Relaxed crystal structures

Ti2Sn (P63/mmc), relaxed in PBE:
{"group": "P6_3/mmc", "cell": {"a": 4.753, "c": 5.646}, "sites": [["Ti", "2a", 0, 0, 0], ["Ti", "2c", "1/3", "2/3", 0.25], ["Sn", "2d", "1/3", "2/3", 0.75]]}

TiBeSi (P63/mmc), relaxed in PBE:
{"group": "P6_3/mmc", "cell": {"a": 3.681, "c": 6.491}, "sites": [["Ti", "2a", 0, 0, 0], ["Be", "2c", "1/3", "2/3", 0.25], ["Si", "2d", "1/3", "2/3", 0.75]]}

NbBeB (P63/mmc), relaxed in PBE:
{"group": "P6_3/mmc", "cell": {"a": 3.275, "c": 6.526}, "sites": [["Nb", "2a", 0, 0, 0], ["Be", "2c", "1/3", "2/3", 0.25], ["B", "2d", "1/3", "2/3", 0.75]]}

LiBC (P63/mmc), relaxed in PBE:
{"group": "P6_3/mmc", "cell": {"a": 2.748, "c": 7.028}, "sites": [["Li", "2a", 0, 0, 0], ["C", "2c", "1/3", "2/3", 0.25], ["B", "2d", "1/3", "2/3", 0.75]]}

TaBeB (P63/mmc), relaxed in PBE:
{"group": "P6_3/mmc", "cell": {"a": 3.253, "c": 6.527}, "sites": [["Ta", "2a", 0, 0, 0], ["Be", "2c", "1/3", "2/3", 0.25], ["B", "2d", "1/3", "2/3", 0.75]]}

WBeB (P63/mmc), relaxed in PBE:
{"group": "P6_3/mmc", "cell": {"a": 3.227, "c": 6.215}, "sites": [["W", "2a", 0, 0, 0], ["Be", "2c", "1/3", "2/3", 0.25], ["B", "2d", "1/3", "2/3", 0.75]]}

ScBC (P63/mmc), relaxed in PBE:
{"group": "P6_3/mmc", "cell": {"a": 2.914, "c": 7.311}, "sites": [["Sc", "2a", 0, 0, 0], ["C", "2c", "1/3", "2/3", 0.25], ["B", "2d", "1/3", "2/3", 0.75]]}

HfBeSi (P63/mmc), relaxed in PBE:
{"group": "P6_3/mmc", "cell": {"a": 3.709, "c": 7.129}, "sites": [["Hf", "2a", 0, 0, 0], ["Be", "2c", "1/3", "2/3", 0.25], ["Si", "2d", "1/3", "2/3", 0.75]]}

TaBeB (P-6m2), relaxed in PBE:
{"group": "P-6m2", "cell": {"a": 3.256, "c": 3.259}, "sites": [["Ta", "1a", 0, 0, 0], ["Be", "1d", "1/3", "2/3", 0.5], ["B", "1f", "2/3", "1/3", 0.5]]}
